Relaxed structures: BeNb on amorphous ZrO2

The learned potential PET-MAD made the oxide and the electrode by melting and quenching. DFT then relaxed the atoms toward forces of 0.1 eV/Å.

A periodic stack of oxide and electrode (Be47Nb46O84Zr42), relaxed in r2SCAN:
219
Lattice="10.5 0 0 0 10.5 0 0 0 26.3655" pbc="T T T"
O 8.957 0.888 0.066
Zr 3.704 2.228 0.152
O 6.965 5.326 0.215
Zr 1.449 6.128 0.277
O 3.584 7.335 0.41
Zr 9.595 9.369 0.845
Zr 10.326 2.421 0.953
O 3.717 0.325 1.142
O 0.77 4.332 1.105
O 8.292 7.647 1.062
Zr 7.065 1.181 1.164
O 0.547 7.789 1.19
O 5.479 2.729 1.352
O 0.501 0.445 1.478
O 8.299 2.911 1.633
O 5.525 8.533 1.717
O 5.148 5.632 2.001
O 7.998 9.985 1.971
O 2.851 2.577 2.121
Zr 7.042 4.563 2.137
O 2.324 6.074 2.229
O 2.767 8.821 2.409
Zr 2.239 0.249 2.612
Zr 4.127 7.297 2.757
Zr 7.315 8.152 2.791
O 6.145 0.968 3.073
O 0.228 2.74 3.131
Zr 1.621 4.272 3.055
O 7.837 6.054 3.22
Zr 1.066 7.675 3.21
Zr 4.621 2.522 3.401
O 9.479 8.109 3.548
O 6.242 3.805 3.837
O 0.357 5.75 3.835
O 0.951 9.683 3.918
O 5.65 7.641 4.111
O 8.916 0.76 4.201
O 3.36 0.907 4.195
O 3.273 3.985 4.279
O 2.808 7.274 4.436
O 7.647 9.132 4.834
Zr 6.928 0.691 4.883
Zr 9.222 6.352 4.923
Zr 9.867 2.469 4.994
Zr 9.819 9.663 5.142
O 8.961 4.376 5.325
O 5.297 2.011 5.364
O 0.259 7.752 5.731
O 0.896 3.701 5.793
O 7.836 2.249 5.858
Zr 6.841 4.173 5.914
O 0.184 0.904 6.016
O 7.242 6.253 6.064
Zr 6.26 8.052 6.065
Zr 3.892 0.722 6.238
Zr 2.865 4.167 6.311
Zr 2.411 7.844 6.315
O 5.694 10.136 6.261
O 4.903 4.559 6.484
O 2.37 9.848 6.502
O 4.396 7.792 6.785
O 2.897 2.275 7.013
O 2.128 5.915 7.073
Nb 10.076 4.487 7.318
Be 8.032 2.137 7.392
Be 0.23 0.956 7.532
Nb 10.401 7.016 7.763
Be 1.942 9.874 8.058
Be 8.424 8.8 8.258
Be 7.872 3.984 8.424
Nb 7.734 6.374 8.4
Be 2.471 1.936 8.495
Nb 5.247 4.286 8.494
Be 2.918 5.981 8.509
Nb 6.325 10.319 8.455
Be 8.851 0.464 8.586
Be 9.571 2.54 8.805
Nb 4.427 8.303 8.797
Be 10.383 9.344 8.81
Be 4.668 1.756 9.225
Be 3.346 0.06 9.459
Be 1.101 3.383 9.647
Be 1.035 5.584 9.553
Nb 6.983 2.099 9.765
Nb 0.768 0.782 9.938
Be 3.141 4.342 9.893
Nb 2.048 8.017 9.976
Be 6.599 8.213 10.047
Be 6.902 4.75 10.22
Nb 9.444 4.604 10.386
Nb 4.855 6.299 10.545
Nb 9.951 7.451 10.599
Nb 8.3 9.904 10.735
Be 5.24 3.612 10.817
Be 9.206 2.209 10.884
Nb 5.312 10.46 11.019
Nb 3.14 2.024 11.152
Be 0.442 9.495 11.521
Be 2.64 9.993 11.492
Be 0.767 2.581 11.654
Nb 1.541 5.146 11.85
Nb 7.754 6.491 11.778
Be 7.554 3.637 11.882
Be 3.946 8.294 12.026
Be 7.674 1.481 12.133
Be 9.733 0.821 12.232
Be 3.845 4.338 12.152
Be 6.27 8.501 12.293
Be 5.838 4.908 12.438
Be 3.482 6.366 12.898
Nb 5.392 2.415 13.028
Be 10.017 6.175 12.965
Be 6.909 10.331 13.051
Nb 9.855 3.613 13.202
Nb 9.253 8.798 13.154
Nb 1.508 8.125 13.337
Nb 1.237 0.478 13.414
Be 5.601 6.792 13.432
Nb 4.182 10.408 13.608
Be 7.629 2.736 13.766
Nb 2.664 2.825 13.863
Nb 7.542 5.122 14.243
Nb 8.824 0.951 14.697
Nb 1.598 5.617 14.719
Be 6.302 0.794 14.818
Nb 4.426 4.781 14.799
Nb 7.113 8.57 14.891
Nb 3.709 7.762 15.1
Nb 9.515 6.522 15.493
Be 9.441 3.773 15.59
Nb 0.918 2.134 15.68
Nb 10.155 9.546 15.771
Nb 2.605 10.258 15.849
Be 5.132 9.785 15.894
Nb 6.915 3.055 16.011
Nb 4.371 1.942 16.163
Nb 6.152 6.294 16.308
Be 2.711 4.024 16.418
Nb 7.262 0.093 17.021
Be 0.436 4.524 17.012
Be 3.419 6.228 17.002
Be 8.316 8.123 17.051
Nb 0.784 7.454 17.364
Nb 8.269 4.741 17.522
Nb 9.598 2.029 17.55
Nb 4.929 4.304 17.825
Be 3.118 8.437 17.76
Nb 5.732 8.236 17.964
Be 9.308 9.787 18.094
Nb 1.197 10.471 18.13
Nb 4.567 0.098 18.237
Nb 2.391 2.253 18.19
Be 2.165 5.051 18.265
Be 6.938 2.327 18.36
Be 8.509 0.791 19.301
O 0.155 7.12 19.469
Zr 10.346 5.145 19.568
O 6.441 2.967 19.656
O 8.301 4.961 19.729
O 6.665 7.858 19.745
O 1.982 4.986 19.849
Be 0.244 1.515 19.891
O 4.635 4.845 19.899
Zr 6.458 5.846 20.15
O 4.857 0.644 20.309
O 2.709 2.316 20.286
O 0.922 0.105 20.424
Zr 10.273 8.825 20.407
Zr 3.346 6.561 20.453
Zr 6.673 9.819 20.56
O 7.935 0.997 20.723
O 10.452 2.845 20.659
Zr 4.726 2.764 20.78
Zr 2.95 10.378 20.836
Zr 8.18 3.027 20.892
O 8.52 9.032 21.348
O 2.736 8.407 21.351
Zr 1.659 3.776 21.568
O 5.109 6.81 21.558
O 6.743 4.473 21.738
O 10.419 5.052 21.898
O 3.675 3.663 22.254
O 2.558 5.912 22.264
O 5.917 2.136 22.445
O 0.282 8.368 22.474
O 5.693 9.595 22.451
O 2.735 0.722 22.609
O 8.69 3.033 22.939
Zr 5.655 7.682 23.319
Zr 2.106 7.821 23.371
Zr 9.086 9.176 23.375
O 1.378 3.608 23.592
O 7.713 7.648 23.585
O 7.67 0.11 23.749
O 10.322 0.472 23.713
Zr 6.438 3.908 23.685
Zr 9.937 4.625 23.88
Zr 5.689 0.829 23.996
Zr 3.19 4.549 24.052
O 5.114 5.511 24.139
O 3.959 8.316 24.132
O 7.966 5.145 24.206
Zr 1.813 0.589 24.365
Zr 8.841 1.651 24.464
O 4.514 2.918 24.666
O 2.026 6.233 24.675
O 1.631 9.205 24.811
O 3.897 0.414 25.023
O 6.938 2.315 24.951
O 9.865 3.161 25.402
O 10.074 6.016 25.43
O 9.273 8.713 25.357
Zr 8.118 6.843 25.545
O 5.993 7.614 25.515
O 1.77 1.92 25.942
O 6.115 0.064 26.098
O 3.329 4.601 26.186
Zr 4.988 5.928 26.335
Zr 4.48 9.224 26.355

A periodic stack of oxide and electrode (Be47Nb46O84Zr42), relaxed in r2SCAN:
219
Lattice="10.5 0 0 0 10.5 0 0 0 26.5766" pbc="T T T"
Zr 2.115 3.313 0.199
Zr 6.714 5.426 0.354
O 5.732 9.467 0.372
Zr 7.046 0.761 0.505
O 2.947 1.348 0.516
Zr 9.261 3.063 0.738
O 0.491 4.418 1.09
O 2.829 6.263 1.233
Zr 8.982 8.597 1.299
O 8.443 4.903 1.539
O 10.46 6.948 1.548
Zr 1.779 8.271 1.491
O 0.04 1.895 1.653
O 7.6 2.497 1.748
O 5.506 1.041 1.995
O 5.728 4.88 2.087
O 0.214 9.464 2.087
O 3.25 9.672 2.057
O 3.151 3.381 2.151
O 8.225 10.407 2.216
Zr 3.548 1.358 2.521
O 7.821 7.534 2.478
Zr 3.678 5.268 2.864
Zr 10.495 5.437 2.966
Zr 10.192 0.653 3.149
Zr 7.29 4.044 3.235
O 2.174 7.652 3.379
O 5.905 9.285 3.449
O 1.685 1.134 3.547
Zr 6.805 0.637 3.811
O 4.693 6.814 3.765
Zr 3.964 8.843 3.918
O 9.231 4.345 3.998
O 1.761 5.131 3.95
O 6.092 2.678 4.056
O 8.675 1.617 4.206
O 4.025 0.435 4.345
Zr 7.055 7.818 4.259
O 10.027 6.867 4.432
O 7.006 5.68 4.691
O 8.059 9.466 4.843
O 4.124 4.361 4.902
O 0.006 0.059 5.277
Zr 1.385 7.268 5.307
O 2.526 9.06 5.407
Zr 2.094 0.548 5.487
O 5.336 8.12 5.741
O 0.803 2.573 5.823
O 6.425 0.932 5.853
Zr 5.049 6.001 5.884
Zr 5.293 2.731 6.003
Zr 2.206 4.084 5.968
Zr 8.902 5.437 5.964
Zr 9.481 1.889 6.147
O 3.279 2.202 6.161
O 8.212 3.481 6.207
O 2.984 6.341 6.212
O 0.506 5.386 6.307
O 8.059 7.307 6.469
Zr 9.117 9.138 6.546
O 0.382 8.25 6.822
O 6.004 4.455 6.921
Be 5.341 8.705 7.138
Be 6.117 0.627 7.32
O 9.412 0.35 7.698
Be 3.434 1.568 7.672
Nb 7.54 3.436 8.204
Be 0.857 8.45 8.34
Nb 0.874 5.535 8.352
Nb 3.223 6.45 8.38
Be 5.287 2.194 8.601
Nb 7.572 7.215 8.616
Nb 1.048 0.846 8.69
Be 9.027 5.186 8.703
Be 6.362 9.591 8.692
Be 9.01 1.469 8.764
Nb 5.402 5.168 8.843
Be 5.194 7.848 9.092
Nb 3.324 9.8 9.253
Nb 3.107 3.522 9.397
Be 6.865 1.032 9.541
Nb 0.049 3.35 9.739
Nb 8.707 9.598 9.786
Be 1.779 7.652 9.979
Nb 9.943 6.921 10.244
Be 4.807 1.131 10.382
Be 5.971 3.043 10.392
Be 8.223 2.419 10.524
Be 1.978 5.628 10.621
Be 0.685 9.441 10.555
Be 9.996 1.042 10.701
Be 6.081 6.741 10.668
Nb 7.921 4.966 10.902
Nb 2.006 1.334 11.14
Nb 6.181 9.32 11.123
Nb 3.837 7.733 11.23
Be 7.866 7.498 11.415
Be 4.242 2.703 11.631
Be 1.89 3.746 11.601
Be 0.161 5.047 11.596
Nb 4.217 5.098 11.665
Be 3.977 10.344 11.671
Be 8.051 0.712 11.952
Be 9.572 8.506 12.034
Be 2.191 9.488 12.123
Nb 9.857 2.852 12.457
Nb 1.343 7.199 12.587
Nb 7.056 3.403 12.838
Nb 0.004 0.051 12.971
Nb 5.513 1.183 13.16
Be 2.931 2.695 13.217
Nb 6.157 6.752 13.193
Nb 9.155 6.052 13.318
Nb 7.55 9.079 13.612
Be 2.855 0.556 13.659
Nb 4.31 8.963 13.673
Nb 1.596 4.74 13.83
Nb 4.778 4.278 14.132
Be 3.486 6.613 14.121
Be 10.028 8.296 14.128
Be 1.653 9.07 14.286
Nb 8.342 1.183 14.503
Nb 0.856 2.106 14.713
Be 8.858 3.656 14.677
Be 7.173 5.087 14.854
Nb 3.608 2.663 15.633
Be 10.204 4.912 15.568
Nb 1.016 6.997 15.622
Be 2.24 10.441 15.702
Nb 4.877 0.006 15.78
Nb 6.677 2.689 15.925
Be 3.251 5.305 15.912
Nb 8.399 7.148 15.88
Nb 5.569 7.658 15.966
Be 3.134 8.452 15.982
Be 7.366 9.657 16.043
Nb 10.102 10.02 15.989
Be 1.508 4.075 16.458
Be 8.354 4.674 16.63
Nb 9.828 2.606 16.857
Nb 5.788 4.96 16.961
Be 8.193 0.825 17.169
Be 2.85 6.712 17.487
Be 9.983 8.056 17.536
Nb 2.163 1.465 17.581
Be 6.339 0.194 17.703
Nb 10.427 5.643 17.994
Be 8.101 9.109 17.959
Nb 1.617 8.95 18.121
Be 4.222 10.085 18.2
Nb 5.05 2.291 18.265
Nb 3.296 4.218 18.356
Nb 10.297 0.303 18.648
Nb 7.996 3.168 18.55
Nb 7.913 6.391 18.582
Be 0.873 3.283 18.682
O 7.782 8.437 19.381
O 1.025 4.49 19.632
O 4.19 9.385 19.58
Zr 2.189 6.398 20.197
O 1.414 8.459 20.241
O 5.675 2.518 20.253
Zr 9.818 8.116 20.261
Zr 6.109 9.336 20.322
O 3.423 4.75 20.431
O 8.546 3.063 20.52
O 9.68 10.261 20.602
O 8.652 6.331 20.817
Zr 9.869 4.624 20.885
Zr 3.923 3.004 21.234
Zr 2.769 9.723 21.159
O 6.92 0.274 21.475
O 3.401 7.476 21.494
O 2.724 1.304 21.588
O 6.417 7.691 21.556
Zr 6.946 3.077 21.816
O 0.821 6.049 21.774
O 4.665 9.631 22.08
O 5.595 4.489 22.311
Zr 8.753 10.492 22.42
O 9.433 8.444 22.539
O 8.389 4.506 22.744
O 0.333 3.617 22.771
Zr 8.233 6.581 22.837
Zr 4.878 7.515 22.837
O 5.237 2.188 22.915
O 1.605 9.757 22.913
O 7.867 1.869 23.193
O 2.921 3.473 23.188
Zr 1.65 5.129 23.424
Zr 5.659 0.28 23.519
O 10.237 0.973 23.461
Zr 1.812 1.432 23.494
O 7.347 9.671 23.845
O 4.056 5.795 23.946
O 6.678 6.885 23.987
O 2.132 7.205 24.019
Zr 0.562 8.326 24.032
Zr 9.391 2.844 24.135
O 9.959 6.479 24.11
Zr 4.879 3.893 24.231
O 3.352 0.646 24.452
O 4.902 8.877 24.492
O 1.035 2.521 25.205
O 5.693 0.993 25.483
O 6.436 4.165 25.455
O 1.511 5.301 25.493
Zr 6.719 8.383 25.513
O 9.292 4.307 25.571
Zr 3.36 6.531 25.796
O 8.553 1.821 25.905
O 3.72 4.157 25.957
O 0.221 8.188 26.028
Zr 10.139 6.023 26.223
Zr 3.992 10.262 26.244
O 2.879 8.502 26.31
O 8.168 9.612 26.34
O 5.344 6.782 26.357
O 8.13 6.968 26.397

A periodic stack of oxide and electrode (Be47Nb46O84Zr42), relaxed in r2SCAN:
219
Lattice="10.5 0 0 0 10.5 0 0 0 26.0279" pbc="T T T"
O 2.85 2.379 0.05
Zr 3.833 4.329 0.061
Zr 7.586 9.654 0.083
O 5.54 5.513 0.25
O 9.352 3.546 0.308
Zr 7.357 2.465 0.359
O 1.511 8.338 0.479
O 8.545 0.89 0.809
O 0.774 0.998 0.784
O 2.658 5.78 0.868
O 9.526 9.095 0.932
O 6.016 0.587 1.034
O 7.931 6.321 1.059
O 3.416 0.072 1.341
Zr 5.874 6.904 1.631
O 1.121 3.521 1.695
O 4.433 8.278 1.657
O 7.047 8.667 1.834
O 0.121 5.964 1.854
Zr 2.411 1.831 2.135
O 7.22 3.384 2.075
O 3.806 3.758 2.233
Zr 9.529 4.048 2.329
Zr 2.419 8.717 2.294
Zr 9.929 0.187 2.36
Zr 9.211 7.353 2.4
Zr 5.318 10.052 2.744
Zr 2.042 5.102 2.867
O 1.488 0.147 3.006
O 0.192 8.614 3.148
O 9.805 2.168 3.166
Zr 5.513 2.87 3.244
O 4.096 1.362 3.339
O 8.575 5.482 3.383
O 2.424 6.997 3.384
O 5.758 6.372 3.504
O 6.506 1.107 3.605
O 3.683 9.433 3.833
O 0.24 4.436 4.142
O 8.956 10.296 4.081
O 1.996 2.391 4.262
O 8.62 7.644 4.544
O 6.264 9.231 4.5
Zr 2.601 0.35 4.852
O 2.888 4.984 4.85
O 5.405 3.463 5.043
Zr 6.428 7.284 5.112
Zr 10.487 2.565 5.205
Zr 7.371 0.325 5.268
Zr 9.329 5.716 5.269
Zr 10.239 8.988 5.282
O 8.054 2.208 5.528
O 1.9 8.9 5.456
O 0.57 0.585 5.61
O 0.511 6.837 5.553
Zr 2.742 6.932 5.621
O 7.281 5.548 5.842
O 4.703 7.36 6.135
Zr 3.231 3.501 6.187
O 3.519 1.377 6.387
O 9.37 4.021 6.422
Zr 6.978 3.655 6.526
O 8.619 9.651 6.531
O 1.368 2.897 6.748
Be 1.884 8.937 7.024
Be 0.414 6.983 7.131
O 4.93 3.691 7.405
Be 4.228 0.55 7.465
Be 8.466 8.433 7.617
Nb 1.426 0.827 7.71
Be 4.624 7.886 7.671
Be 9.172 10.473 7.784
Be 9.586 4.379 7.898
Be 0.184 8.908 8.337
Be 3.186 9.441 8.516
Nb 4.525 5.308 8.744
Nb 2.253 7.137 8.822
Be 10.364 2.421 8.906
Nb 6.087 10.083 8.914
Nb 5.493 2.518 9.081
Nb 9.563 6.545 9.181
Nb 7.965 1.712 9.268
Be 7.18 4.499 9.273
Nb 6.875 7.253 9.484
Be 10.2 0.461 9.632
Be 3.63 0.656 9.626
Nb 1.282 4.418 9.606
Be 8.733 9.345 9.591
Be 9.217 4.018 9.875
Be 1.492 1.651 10.088
Nb 4.527 8.239 10.361
Nb 1.292 9.265 10.536
Be 3.135 5.804 10.668
Nb 3.552 3.178 10.858
Be 9.975 2.403 10.989
Be 7.902 5.451 10.996
Be 0.925 6.523 10.954
Be 6.897 9.141 11.202
Nb 5.388 5.093 11.412
Be 2.827 0.885 11.486
Nb 7.508 2.924 11.513
Nb 9.085 7.712 11.487
Nb 5.462 0.897 11.558
Be 2.524 7.491 11.687
Nb 8.818 0.236 11.817
Be 1.249 2.952 11.843
Be 0.839 0.813 12.108
Nb 9.99 4.919 12.2
Nb 6.668 7.041 12.715
Be 5.354 9.136 12.745
Nb 2.352 4.939 12.807
Be 4.154 7.237 12.82
Nb 2.939 9.595 12.994
Nb 0.568 7.896 13.088
Nb 9.895 2.368 13.617
Nb 7.532 4.55 13.599
Be 7.193 1.412 13.674
Nb 2.677 1.943 13.715
Nb 5.118 3.046 13.89
Nb 7.774 9.079 13.88
Be 0.042 10.305 13.852
Be 8.986 6.653 13.989
Be 5.181 0.357 14.136
Nb 4.951 5.579 14.545
Be 0.422 5.716 14.525
Nb 2.587 6.862 14.911
Be 0.953 3.647 15.126
Be 2.92 4.237 15.132
Nb 4.766 8.475 15.128
Be 7.851 2.683 15.23
Be 2.054 9.225 15.166
Be 3.535 0.208 15.685
Nb 8.721 0.412 15.665
Nb 10.344 8.066 15.674
Nb 7.101 6.816 15.757
Nb 1.106 0.835 15.899
Be 6.598 4.165 15.939
Nb 9.127 4.786 15.968
Be 3.099 2.347 16.12
Be 9.88 2.511 16.228
Be 6.583 9.623 16.184
Nb 5.796 1.657 16.432
Be 4.397 6.672 16.894
Be 8.204 8.653 16.892
Nb 4.374 4.13 17.138
Nb 1.335 6.003 17.116
Be 4.801 10.021 17.255
Be 1.282 3.299 17.359
Be 9.11 6.755 17.418
Nb 2.748 8.707 17.465
Nb 7.881 2.923 17.803
Nb 10.233 9.567 17.868
Nb 7.537 0.14 18.215
Nb 2.63 1.023 18.216
Nb 6.593 5.44 18.16
Nb 5.921 8.045 18.332
Be 10.035 4.7 18.405
Nb 10.123 1.454 18.573
O 2.032 7.074 18.798
O 4.748 4.479 19.228
O 2.608 9.746 19.423
Zr 3.788 6.277 19.528
O 7.417 3.984 19.57
O 10.321 8.462 19.611
O 6.743 9.555 19.739
Zr 4.689 10.168 19.832
O 3.781 1.653 19.956
O 9.881 4.924 19.986
Zr 5.667 2.894 20.226
O 4.847 7.956 20.203
Zr 0.635 6.669 20.299
O 7.196 6.694 20.29
Zr 8.373 8.497 20.394
Zr 0.866 10.04 20.637
O 10.14 1.398 20.839
Zr 0.538 3.319 20.757
O 1.858 5.158 20.952
O 5.907 1.059 21.194
Zr 8.257 4.947 21.358
O 1.706 8.087 21.434
O 4.264 5.888 21.649
O 9.485 6.918 21.67
Zr 3.18 1.515 21.919
O 4.283 3.279 21.919
O 6.665 3.805 21.879
O 9.496 9.67 21.858
O 3.971 10.044 21.863
Zr 5.805 7.077 22.026
O 9.428 3.448 22.136
O 7.22 8.741 22.249
O 1.621 0.12 22.407
O 1.79 3.001 22.363
Zr 9.3 1.145 22.782
Zr 2.908 4.785 22.763
Zr 5.869 10.22 22.842
O 7.38 6.098 23.057
Zr 2.691 8.743 23.073
O 4.774 8.263 23.226
O 7.373 1.363 23.375
Zr 5.792 3.022 23.525
Zr 9.083 8.057 23.457
O 4.496 1.35 23.617
O 2.525 6.67 23.821
O 4.405 4.447 24.138
O 0.616 8.335 24.067
O 0.118 1.526 24.302
O 9.118 9.958 24.427
O 7.329 3.819 24.738
O 9.761 6.243 24.718
O 1.714 4.46 24.837
O 2.641 10.062 24.752
O 5.92 10.052 24.862
O 7.642 7.875 24.963
Zr 7.828 5.749 25.168
Zr 0.599 9.979 25.337
Zr 1.242 6.579 25.378
Zr 4.33 0.694 25.671
O 5.374 2.593 25.736
Zr 0.713 2.876 25.666

A periodic stack of oxide and electrode (Be47Nb46O84Zr42), relaxed in r2SCAN:
219
Lattice="10.5 0 0 0 10.5 0 0 0 26.0344" pbc="T T T"
O 5.689 3.733 0.037
Zr 7.364 5.081 0.072
Zr 6.913 8.538 0.081
O 7.742 10.413 0.099
O 8.306 2.886 0.195
Zr 6.539 1.723 0.33
Zr 3.954 5.505 0.381
O 1.974 5.819 0.568
O 10.189 1.196 1.02
O 3.75 7.61 1.03
O 8.003 7.069 1.134
O 0.263 3.696 1.255
O 9.964 9.072 1.42
O 2.325 10.033 1.592
O 4.986 1.343 1.823
O 3.206 3.981 1.753
O 10.471 6.437 1.758
O 5.998 8.955 1.888
O 7.803 4.399 2.048
O 5.361 5.84 1.991
O 7.458 1.47 2.244
Zr 9.11 2.737 2.236
Zr 1.371 5.081 2.426
Zr 0.629 0.026 2.496
Zr 9.224 7.651 2.807
Zr 4.489 7.524 2.859
Zr 3.688 2.417 2.956
Zr 6.211 0.099 3.202
O 1.921 1.487 3.452
Zr 6.541 4.953 3.474
O 2.845 6.434 3.467
O 9.835 1.308 3.705
O 10.151 3.919 3.706
O 7.822 9.079 3.892
O 5.043 3.641 3.987
O 7.879 6.47 3.979
O 0.01 9.166 3.968
O 10.491 6.436 4.232
O 5.04 9.056 4.189
O 2.341 3.876 4.359
O 4.692 1.133 4.477
O 5.312 6.346 4.607
Zr 0.7 2.572 4.829
O 7.243 0.884 4.929
O 7.555 3.913 4.962
Zr 3.667 5.151 5.287
Zr 6.769 7.828 5.295
Zr 9.053 10.284 5.282
Zr 9.229 5.309 5.434
Zr 1.066 7.828 5.353
Zr 6.124 2.471 5.671
O 2.257 9.525 5.695
Zr 4.146 10.127 5.919
O 0.077 1.035 6.144
O 2.438 6.414 6.234
O 10.491 3.936 6.271
O 4.846 4.039 6.549
O 7.84 6.463 6.543
O 5.136 8.408 6.511
O 7.729 9.122 6.568
O 5.212 1.067 7.091
Be 9.984 1.38 7.533
Nb 9.547 8.11 7.481
Nb 1.302 9.974 7.58
Be 10.409 3.863 7.833
Be 4.707 8.336 7.941
Be 8.183 2.869 7.998
Be 7.656 6.22 8.093
Nb 1.725 6.789 8.144
Be 7.241 9.006 8.05
Nb 5.967 4.136 8.345
Nb 6.735 1.081 8.631
Be 1.58 2.422 8.607
Nb 3.745 1.091 8.697
Be 3.086 4.041 8.974
Be 9.885 6.245 8.989
Be 8.773 4.454 9.227
Be 5.741 9.373 9.548
Nb 9.105 10.163 9.5
Nb 3.117 9.088 9.709
Nb 9.9 2.206 9.76
Nb 5.417 6.657 9.774
Be 1.412 0.527 9.862
Nb 7.922 7.702 10.133
Be 7.384 2.916 10.199
Nb 0.779 4.599 10.215
Nb 0.481 8.195 10.338
Be 7.252 5.144 10.369
Nb 2.903 6.071 10.557
Nb 5.411 1.089 10.937
Nb 2.639 2.543 10.942
Nb 5.066 3.971 10.855
Be 9.285 5.964 11.059
Be 7.101 9.819 11.185
Be 0.136 0.199 11.467
Be 8.723 3.839 11.526
Nb 5.018 8.443 11.73
Be 9.162 9.222 11.855
Nb 8.394 1.231 12.128
Be 4.769 6.022 12.336
Be 0.951 6.497 12.285
Be 2.56 7.914 12.32
Nb 2.7 10.466 12.255
Nb 0.366 2.667 12.458
Be 6.725 2.988 12.492
Be 10.108 4.952 12.543
Be 7.346 8.365 12.692
Be 0.617 8.797 12.737
Nb 7.2 5.698 12.796
Nb 2.622 4.657 13.047
Be 4.432 2.19 13.064
Be 5.172 4.184 13.36
Nb 9.358 7.191 13.452
Be 2.4 2.022 13.582
Nb 5.951 10.421 13.553
Be 5.743 7.65 13.849
Be 8.514 9.761 13.759
Be 3.76 6.962 13.934
Be 3.865 9.031 13.856
Nb 0.351 0.388 13.963
Nb 8.885 3.366 14.174
Be 0.375 5.262 14.381
Nb 1.693 8.335 14.98
Nb 6.446 2.616 15.105
Be 9.879 9.012 15.213
Nb 3.296 0.476 15.34
Nb 3.582 3.361 15.321
Nb 5.684 5.553 15.375
Nb 7.544 8.155 15.425
Nb 0.865 2.72 15.463
Be 8.344 5.568 15.604
Nb 2.445 5.823 15.746
Nb 8.621 0.566 15.866
Be 10.047 6.889 15.868
Be 6.054 0.143 16.072
Nb 4.757 8.365 16.115
Be 10.402 4.812 16.354
Be 0.764 10.459 16.443
Be 4.803 1.86 16.724
Be 7.289 4.147 16.98
Be 0.904 6.833 17.422
Be 4.092 6.351 17.49
Nb 2.426 1.818 17.621
Be 6.833 1.95 17.609
Nb 9.482 2.802 17.584
Be 6.848 9.219 17.621
Nb 6.666 6.448 17.672
Nb 9.53 8.665 17.684
Nb 2.562 8.775 17.684
Nb 4.744 3.996 17.832
Nb 1.91 4.444 18.016
Nb 4.623 0.054 18.117
Nb 9.31 5.754 18.344
Be 5.094 8.085 18.624
O 7.541 1.88 19.061
O 0.053 2.196 19.203
O 2.608 0.705 19.507
O 7.572 5.602 19.626
O 10.22 9.281 19.555
O 2.431 7.977 19.675
O 4.922 3.841 19.891
Zr 7.259 0.028 20.003
O 5.256 0.395 20.016
Zr 7.014 3.646 19.97
Zr 3.656 6.201 20.084
O 4.922 8.086 20.171
Zr 0.451 0.543 20.303
O 2.193 4.516 20.274
O 10.078 5.876 20.3
Zr 3.388 2.547 20.523
Zr 0.135 3.877 20.514
Zr 0.537 7.648 20.477
Zr 6.701 7.084 20.65
Zr 3.619 9.649 20.743
O 7.849 8.701 20.88
O 9.068 0.791 21.096
O 8.643 3.652 21.38
O 1.342 2.1 21.552
O 1.64 9.631 21.562
O 5.162 6.099 21.772
O 2.316 6.802 21.931
O 3.778 0.922 22.008
O 6.319 2.864 21.955
O 6.778 0.069 22.204
O 10.283 8.145 22.412
O 3.467 3.514 22.45
O 0.289 4.697 22.471
O 7.787 6.694 22.516
O 4.366 8.834 22.525
Zr 8.051 1.755 22.672
Zr 8.353 8.829 22.888
Zr 2.12 5.047 23.128
Zr 8.82 5.01 23.062
Zr 1.813 8.379 23.311
Zr 2.31 1.675 23.493
Zr 5.114 0.057 23.56
Zr 5.099 7.09 23.601
O 8.976 0.081 23.716
Zr 5.293 3.447 23.684
O 9.232 2.969 23.78
O 7.021 4.602 24.035
O 6.488 8.656 23.974
O 2.82 10.191 24.114
O 1.11 6.503 24.205
O 6.575 1.673 24.269
O 4.07 5.17 24.32
O 4.13 1.893 24.42
O 1.639 3.476 24.466
O 3.426 7.673 24.557
O 0.659 1.115 24.703
O 8.938 8.256 24.986
O 9.283 5.365 25.152
O 1.004 8.821 25.285
Zr 10.428 2.88 25.419
O 5.944 6.612 25.523
O 5.054 9.998 25.593
Zr 9.787 10.177 25.554
Zr 0.018 6.969 25.813
Zr 3.184 9.28 25.995
